Relaxed structures: Fm-3m Al(111) on Cmce FeSi2(110)

14 cells of Al(111) on 2 of FeSi2(110), with [2-1-1] along [1-1-2]; the film is strained by +2.8% and −2.2% in the plane and +0.0% along its normal. The learned potential PET-MAD placed the film on the substrate, for up to three pairs of terminations. DFT then relaxed up to 6 Å on each side of the interface, with the rest of the substrate held and the rest of the film rigid, and the same atoms of each slab alone.

The interface (Al84Fe64Si128), relaxed in r2SCAN+rVV10:
276
Lattice="6.2298 7.7428 0 -6.2298 7.7428 0 0 0 50.4" pbc="T T F"
Si -1.435 2.154 7.1
Si 1.731 3.487 7.137
Si -1.435 9.897 7.1
Si 1.731 11.23 7.137
Si -4.223 7.396 7.298
Si 2.007 7.396 7.298
Si -1.052 5.646 7.426
Si -1.052 13.388 7.426
Fe 0.629 1.52 7.694
Fe 0.629 9.262 7.694
Fe -1.962 7.782 7.818
Fe 4.267 7.782 7.818
Fe -2.488 3.915 8.165
Fe -2.488 11.658 8.165
Fe 1.194 5.393 8.285
Fe 1.194 13.135 8.285
Si -3.396 9.511 8.419
Si 2.834 9.511 8.419
Si -0.211 3.582 8.599
Si -0.211 11.325 8.599
Si 0.032 7.351 8.836
Si 0.032 15.094 8.836
Si -2.948 6.026 8.954
Si 3.282 6.026 8.954
Si 0.871 1.771 9.966
Si 0.871 9.514 9.966
Si -2.097 8.123 10.067
Si 4.133 8.123 10.067
Si -1.893 4.256 10.343
Si -1.893 11.999 10.343
Si 1.305 5.977 10.487
Si 1.305 13.72 10.487
Fe -3.259 10.154 10.664
Fe 2.971 10.154 10.664
Fe 0.382 3.868 10.81
Fe 0.382 11.611 10.81
Fe -0.121 7.742 11.184
Fe 6.109 7.742 11.184
Fe -2.716 6.281 11.328
Fe 3.514 6.281 11.328
Si -1.033 2.113 11.454
Si -1.033 9.856 11.454
Si -4.082 8.116 11.605
Si 2.148 8.116 11.605
Si 2.365 4.253 11.901
Si 2.365 11.996 11.901
Si -0.609 5.629 11.983
Si -0.609 13.372 11.983
Si -2.984 9.857 12.977
Si 3.246 9.857 12.977
Si 0.268 3.487 13.074
Si 0.268 11.229 13.074
Si -5.738 7.358 13.359
Si 0.492 7.358 13.359
Si -2.561 5.629 13.515
Si 3.669 5.629 13.515
Fe -0.879 1.452 13.648
Fe -0.879 9.195 13.648
Fe -3.467 7.743 13.791
Fe 2.763 7.743 13.791
Fe 2.25 3.871 14.194
Fe 2.25 11.614 14.194
Fe -0.338 5.323 14.338
Fe -0.338 13.066 14.338
Si 1.344 1.758 14.47
Si 1.344 9.5 14.47
Si -1.709 3.487 14.627
Si -1.709 11.229 14.627
Si -1.486 7.358 14.911
Si 4.744 7.358 14.911
Si -4.463 5.985 15.009
Si 1.767 5.985 15.009
Si -0.608 1.758 16.003
Si -0.608 9.5 16.003
Si -3.585 8.128 16.1
Si 2.644 8.128 16.1
Si -3.362 4.256 16.385
Si 2.868 4.256 16.385
Si -0.185 5.985 16.541
Si -0.185 13.728 16.541
Fe 1.497 2.42 16.674
Fe 1.497 10.162 16.674
Fe -1.091 3.871 16.817
Fe -1.091 11.614 16.817
Fe -1.604 7.743 17.22
Fe 4.626 7.743 17.22
Fe -4.191 6.291 17.364
Fe 2.038 6.291 17.364
Si -2.51 9.857 17.496
Si 3.72 9.857 17.496
Si -5.563 8.128 17.653
Si 0.667 8.128 17.653
Si 0.89 4.256 17.937
Si 0.89 11.999 17.937
Si -2.087 5.629 18.035
Si 4.143 5.629 18.035
Si -4.462 9.857 19.029
Si 1.768 9.857 19.029
Si -1.209 3.487 19.126
Si -1.209 11.229 19.126
Si -0.986 7.358 19.411
Si 5.244 7.358 19.411
Si -4.039 5.629 19.567
Si 2.191 5.629 19.567
Fe -2.357 9.195 19.7
Fe 3.873 9.195 19.7
Fe -4.944 7.743 19.843
Fe 1.285 7.743 19.843
Fe 0.772 3.871 20.246
Fe 0.772 11.614 20.246
Fe -1.815 5.323 20.39
Fe -1.816 13.066 20.39
Si -0.134 1.758 20.522
Si -0.134 9.5 20.522
Si -3.187 11.229 20.679
Si 3.043 11.229 20.679
Si -2.963 7.358 20.963
Si 3.267 7.358 20.963
Si 0.289 5.985 21.061
Si 0.289 13.728 21.061
Si -2.086 9.5 22.055
Si 4.144 9.5 22.055
Si -5.063 8.128 22.152
Si 1.167 8.128 22.152
Si 1.39 4.256 22.437
Si 1.39 11.999 22.437
Si -1.663 5.985 22.593
Si 4.567 5.985 22.593
Fe 0.019 2.42 22.726
Fe 0.019 10.162 22.726
Fe -2.568 3.871 22.869
Fe -2.568 11.614 22.869
Fe -3.082 7.743 23.272
Fe 3.148 7.743 23.272
Fe 0.561 6.291 23.416
Fe 0.56 14.034 23.416
Si -3.987 9.857 23.548
Si 2.242 9.857 23.548
Si -0.811 8.128 23.705
Si 5.419 8.128 23.705
Si -0.587 4.256 23.989
Si -0.587 11.999 23.989
Si -3.565 5.629 24.087
Si 2.665 5.629 24.087
Si 0.281 2.113 25.074
Si 0.286 9.858 25.076
Si -2.69 3.483 25.171
Si -2.686 11.239 25.173
Si -2.462 7.364 25.456
Si 3.761 7.359 25.464
Si 0.717 5.634 25.616
Si 0.71 13.375 25.616
Fe -3.843 9.197 25.745
Fe 2.383 9.188 25.767
Fe -0.184 7.743 25.917
Fe 6.036 7.742 25.904
Fe -0.716 3.877 26.29
Fe -0.708 11.624 26.292
Fe -3.28 5.33 26.433
Fe 2.933 5.337 26.461
Si -1.619 9.497 26.565
Si 4.608 9.488 26.58
Si 1.569 3.485 26.712
Si 1.569 11.231 26.718
Si -4.444 7.369 27.011
Si -1.181 6.005 27.115
Si 1.782 7.364 27.052
Si -1.194 13.739 27.128
Si -3.595 9.487 28.089
Si 2.624 9.486 28.123
Si 5.924 8.107 28.227
Si -0.306 8.151 28.248
Si -0.091 4.184 28.432
Si -0.093 11.947 28.462
Si -3.118 6.022 28.618
Si 3.085 5.999 28.691
Fe -1.474 10.133 28.714
Fe -1.47 2.371 28.765
Fe 2.155 3.836 28.895
Fe 2.218 11.602 28.871
Fe -4.532 7.722 29.345
Fe -0.972 6.311 29.548
Fe 1.623 7.729 29.461
Fe -0.932 14.042 29.496
Si 0.719 2.097 29.648
Si 0.737 9.932 29.714
Si 3.926 8.185 29.797
Si -2.293 8.26 29.776
Si -2.035 4.255 29.901
Si -2.054 11.968 29.926
Si 1.182 13.335 29.913
Si 1.114 5.551 29.985
Al -1.318 2.323 31.494
Al -0.286 7.792 31.515
Al 1.615 3.536 31.608
Al 2.361 11.594 31.585
Al -3.132 6.684 31.688
Al -5.286 8.396 31.772
Al 2.269 8.872 31.774
Al -0.775 5.125 31.911
Al 4.578 7.245 32.002
Al -2.568 9.461 32.03
Al -0.073 10.517 32.094
Al 1.955 6.242 32.2
Al 0.373 13.329 32.188
Al -2.152 12.263 32.317
Al -2.514 5.21 34.139
Al 3.337 10.218 34.144
Al -0.267 3.563 34.164
Al 0.162 6.357 34.219
Al -2.056 7.929 34.224
Al 5.547 8.59 34.222
Al 0.662 9.063 34.245
Al -4.295 9.627 34.198
Al -4.694 6.903 34.27
Al 2.914 7.501 34.319
Al 1.104 11.823 34.325
Al 2.351 4.619 34.35
Al -1.617 10.689 34.404
Al -1.137 13.547 34.414
Al 0.338 2.096 36.617
Al -1.887 3.755 36.617
Al 0.783 4.861 36.617
Al -4.112 5.414 36.617
Al 3.453 5.967 36.617
Al -1.442 6.52 36.617
Al 1.228 7.626 36.617
Al -3.667 8.179 36.617
Al 3.898 8.732 36.617
Al -0.997 9.285 36.617
Al 1.673 10.392 36.617
Al -3.222 10.945 36.617
Al -0.552 12.051 36.617
Al -0.107 14.816 36.617
Al -1.294 2.28 38.914
Al 1.376 3.386 38.914
Al -0.848 5.045 38.914
Al 1.821 6.151 38.914
Al -3.073 6.705 38.914
Al 4.491 7.258 38.914
Al -0.404 7.811 38.914
Al -5.298 8.364 38.914
Al 2.266 8.917 38.914
Al -2.628 9.47 38.914
Al 0.041 10.576 38.914
Al 2.711 11.682 38.914
Al -2.183 12.235 38.914
Al 0.486 13.341 38.914
Al -0.257 3.537 41.204
Al 2.413 4.643 41.204
Al -2.481 5.196 41.204
Al 0.188 6.302 41.204
Al -4.706 6.855 41.204
Al 2.858 7.409 41.204
Al -2.037 7.962 41.204
Al 5.528 8.515 41.204
Al 0.633 9.068 41.204
Al -4.261 9.621 41.204
Al 3.303 10.174 41.204
Al -1.591 10.727 41.204
Al 1.078 11.833 41.204
Al -1.147 13.492 41.204
Al 0.336 2.041 43.519
Al -1.889 3.7 43.519
Al 0.781 4.806 43.519
Al -4.114 5.359 43.519
Al 3.451 5.912 43.519
Al -1.444 6.465 43.519
Al 1.226 7.572 43.519
Al -3.669 8.125 43.519
Al 3.896 8.678 43.519
Al -0.999 9.231 43.519
Al 1.671 10.337 43.519
Al -3.224 10.89 43.519
Al -0.554 11.996 43.519
Al -0.109 14.761 43.519

The strained slab of Fm-3m Al(111) alone (Al84), relaxed in r2SCAN+rVV10:
84
Lattice="6.2298 7.7428 0 -6.2298 7.7428 0 0 0 25.6" pbc="T T F"
Al -1.349 2.299 7.008
Al 1.321 3.405 7.008
Al -0.904 5.064 7.008
Al 1.766 6.17 7.008
Al -3.129 6.723 7.008
Al 4.436 7.277 7.008
Al -0.459 7.83 7.008
Al -5.353 8.383 7.008
Al 2.211 8.936 7.008
Al -2.684 9.489 7.008
Al -0.014 10.595 7.008
Al 2.656 11.701 7.008
Al -2.239 12.254 7.008
Al 0.431 13.36 7.008
Al -0.305 3.567 9.345
Al 2.365 4.673 9.345
Al -2.53 5.226 9.345
Al 0.14 6.332 9.345
Al -4.755 6.885 9.345
Al 2.81 7.438 9.345
Al -2.085 7.991 9.345
Al 5.479 8.544 9.345
Al 0.585 9.097 9.345
Al -4.31 9.65 9.345
Al 3.254 10.203 9.345
Al -1.64 10.756 9.345
Al 1.03 11.862 9.345
Al -1.195 13.522 9.345
Al 0.306 2.074 11.652
Al -1.919 3.733 11.652
Al 0.75 4.839 11.652
Al -4.144 5.392 11.652
Al 3.42 5.945 11.652
Al -1.474 6.498 11.652
Al 1.196 7.605 11.652
Al -3.699 8.158 11.652
Al 3.865 8.711 11.652
Al -1.029 9.264 11.652
Al 1.641 10.37 11.652
Al -3.254 10.923 11.652
Al -0.584 12.029 11.652
Al -0.139 14.794 11.652
Al -1.326 2.258 13.949
Al 1.344 3.364 13.949
Al -0.881 5.024 13.949
Al 1.789 6.13 13.949
Al -3.106 6.683 13.949
Al 4.459 7.236 13.949
Al -0.436 7.789 13.949
Al -5.331 8.342 13.949
Al 2.234 8.895 13.949
Al -2.661 9.448 13.949
Al 0.009 10.554 13.949
Al 2.679 11.66 13.949
Al -2.216 12.213 13.949
Al 0.454 13.319 13.949
Al -0.289 3.515 16.239
Al 2.381 4.621 16.239
Al -2.514 5.175 16.239
Al 0.156 6.281 16.239
Al -4.739 6.834 16.239
Al 2.826 7.387 16.239
Al -2.069 7.94 16.239
Al 5.496 8.493 16.239
Al 0.601 9.046 16.239
Al -4.294 9.599 16.239
Al 3.271 10.152 16.239
Al -1.624 10.705 16.239
Al 1.046 11.811 16.239
Al -1.179 13.47 16.239
Al 0.304 2.019 18.554
Al -1.921 3.678 18.554
Al 0.749 4.784 18.554
Al -4.146 5.338 18.554
Al 3.419 5.891 18.554
Al -1.476 6.444 18.554
Al 1.194 7.55 18.554
Al -3.701 8.103 18.554
Al 3.863 8.656 18.554
Al -1.031 9.209 18.554
Al 1.639 10.315 18.554
Al -3.256 10.868 18.554
Al -0.586 11.974 18.554
Al -0.141 14.739 18.554
